Relaxed surfaces of BeTe (F-43m)

Miller indices refer to the conventional cell with roughly a = 5.6 Å. A slab's termination, or an adsorbate's site, needn't be the most stable one. Unless it was free, the lattice is the bulk crystal's, which may come from another functional.

A (110) slab (8 Be and 8 Te atoms), relaxed in r2SCAN+rVV10:
16
Lattice="3.9186 0 0 0 5.5418 0 0 0 27.9752" pbc="T T F"
Te 1.959 1.446 6.759
Be 0 0.322 7.408
Be 1.959 2.681 8.883
Te 0 4.095 8.978
Te 1.959 1.342 10.949
Be 0 5.473 10.995
Be 1.959 2.702 12.967
Te 0 4.106 12.995
Te 1.959 1.335 14.98
Be 0 5.473 15.008
Be 1.959 2.702 16.98
Te 0 4.113 17.027
Te 1.959 1.325 18.997
Be 0 5.451 19.093
Be 1.959 3.093 20.567
Te 0 4.217 21.216

A (110) slab (11 Be and 11 Te atoms), relaxed in r2SCAN+rVV10 with the first 6 atoms held:
22
Lattice="3.9186 0 0 0 5.5418 0 0 0 33.8531" pbc="T T F"
Be 0 0 14.967
Te 1.959 1.385 14.967
Be 1.959 2.771 16.927
Te 0 4.156 16.927
Be 0 0 18.886
Te 1.959 1.385 18.886
Te 1.959 1.508 6.732
Be 0 0.381 7.376
Be 1.959 2.74 8.856
Te 0 4.154 8.946
Te 1.959 1.4 10.922
Be 0 5.53 10.961
Be 1.959 2.756 12.947
Te 0 4.164 12.96
Be 1.959 2.756 20.906
Te 0 4.164 20.893
Te 1.959 1.4 22.931
Be 0 5.53 22.892
Te 0 4.154 24.907
Be 1.959 2.74 24.997
Be 0 0.381 26.477
Te 1.959 1.508 27.121
